Relaxed surfaces of Ti3MoRh (I4mm)

Miller indices refer to the conventional cell with roughly a = 3.1 Å, c = 15.8 Å. A slab's termination, or an adsorbate's site, needn't be the most stable one. Unless it was free, the lattice is the bulk crystal's, which may come from another functional.

A (001) slab (2 Mo, 2 Rh and 6 Ti atoms), relaxed in r2SCAN with the first 4 atoms held:
10
Lattice="3.127 0 0 0 3.127 0 0 0 28.7506" pbc="T T F"
Mo 1.564 1.564 11.991
Ti 0 0 13.484
Ti 1.564 1.564 15.266
Rh 0 0 16.736
Ti 0 0 7.49
Rh 1.564 1.564 8.758
Ti 0 0 10.504
Ti 1.564 1.564 18.365
Mo 0 0 19.919
Ti 1.564 1.564 21.334

A (110) slab (6 Mo, 6 Rh and 18 Ti atoms), relaxed in r2SCAN:
30
Lattice="4.4223 0 0 -2.2111 7.9162 0 0 0 25.7557" pbc="T T F"
Mo 2.211 1.605 7.304
Ti 0 0.025 7.438
Ti 0 3.018 7.392
Ti 2.211 4.92 7.425
Rh 0 6.328 7.551
Mo 0 1.559 9.522
Ti 2.211 3.054 9.497
Ti 2.211 0.042 9.561
Ti 0 4.825 9.553
Rh 2.211 6.301 9.586
Ti 0 0.046 11.781
Mo 2.211 1.572 11.762
Ti 0 3.058 11.798
Ti 2.211 4.835 11.774
Rh 0 6.311 11.782
Ti 2.211 0.046 13.975
Mo 0 1.572 13.994
Ti 2.211 3.058 13.958
Ti 0 4.835 13.982
Rh 2.211 6.311 13.974
Ti 0 0.042 16.194
Mo 2.211 1.559 16.233
Ti 2.211 4.825 16.203
Rh 0 6.301 16.169
Ti 0 3.054 16.259
Rh 2.211 6.328 18.204
Ti 2.211 0.025 18.318
Ti 0 4.92 18.331
Ti 2.211 3.018 18.364
Mo 0 1.605 18.452

A (105) slab (6 Mo, 6 Rh and 18 Ti atoms), relaxed in r2SCAN with the first 10 atoms held:
30
Lattice="3.127 0 0 -1.5635 11.1257 0 0 0 25.9643" pbc="T T F"
Ti 1.564 8.91 11.8
Ti 1.564 0.151 11.939
Rh 0 2.295 11.859
Ti 1.564 4.564 11.903
Mo 0 6.749 11.863
Ti 1.564 6.713 14.025
Rh 0 0.098 14.084
Ti 1.564 2.367 14.128
Mo 0 4.552 14.088
Ti 0 9.079 14.164
Mo 1.564 0.029 7.355
Ti 0 2.047 7.387
Ti 1.564 8.973 7.496
Ti 1.564 4.573 7.587
Rh 0 6.676 7.657
Ti 0 0.004 9.597
Rh 0 4.441 9.625
Mo 0 9.023 9.628
Ti 1.564 2.303 9.676
Ti 1.564 6.771 9.682
Ti 1.564 0.164 16.305
Ti 1.564 4.487 16.322
Rh 1.564 9.1 16.312
Mo 0 2.28 16.366
Ti 0 6.874 16.351
Rh 1.564 6.839 18.317
Ti 1.564 2.169 18.476
Ti 0 9.14 18.489
Mo 0 0.062 18.589
Ti 0 4.888 18.617

A (103) slab (6 Mo, 6 Rh and 18 Ti atoms), relaxed in r2SCAN with the first 14 atoms held:
30
Lattice="3.127 0 0 -1.5635 9.2015 0 0 0 30.2573" pbc="T T F"
Ti 1.564 0.182 11.71
Ti 1.564 7.054 12.146
Mo 0 4.973 12.73
Ti 1.564 2.862 13.297
Rh 0 0.65 13.804
Ti 0 7.79 14.4
Ti 1.564 5.46 14.837
Mo 0 3.379 15.421
Ti 1.564 1.268 15.988
Rh 1.564 8.257 16.494
Ti 0 6.196 17.09
Ti 1.564 3.866 17.527
Mo 0 1.785 18.111
Ti 0 8.876 18.678
Mo 0 8.478 7.594
Ti 1.564 6.141 8.031
Rh 0 3.94 8.617
Ti 1.564 1.893 8.827
Ti 1.564 8.761 9.463
Mo 0 6.633 9.998
Ti 1.564 4.422 10.613
Rh 0 2.193 11.047
Rh 1.564 6.71 19.184
Ti 0 4.6 19.756
Ti 1.564 2.261 20.277
Mo 0 0.133 20.904
Ti 0 7.233 21.357
Rh 1.564 5.017 21.677
Ti 0 3.099 22.409
Ti 1.564 0.751 22.791
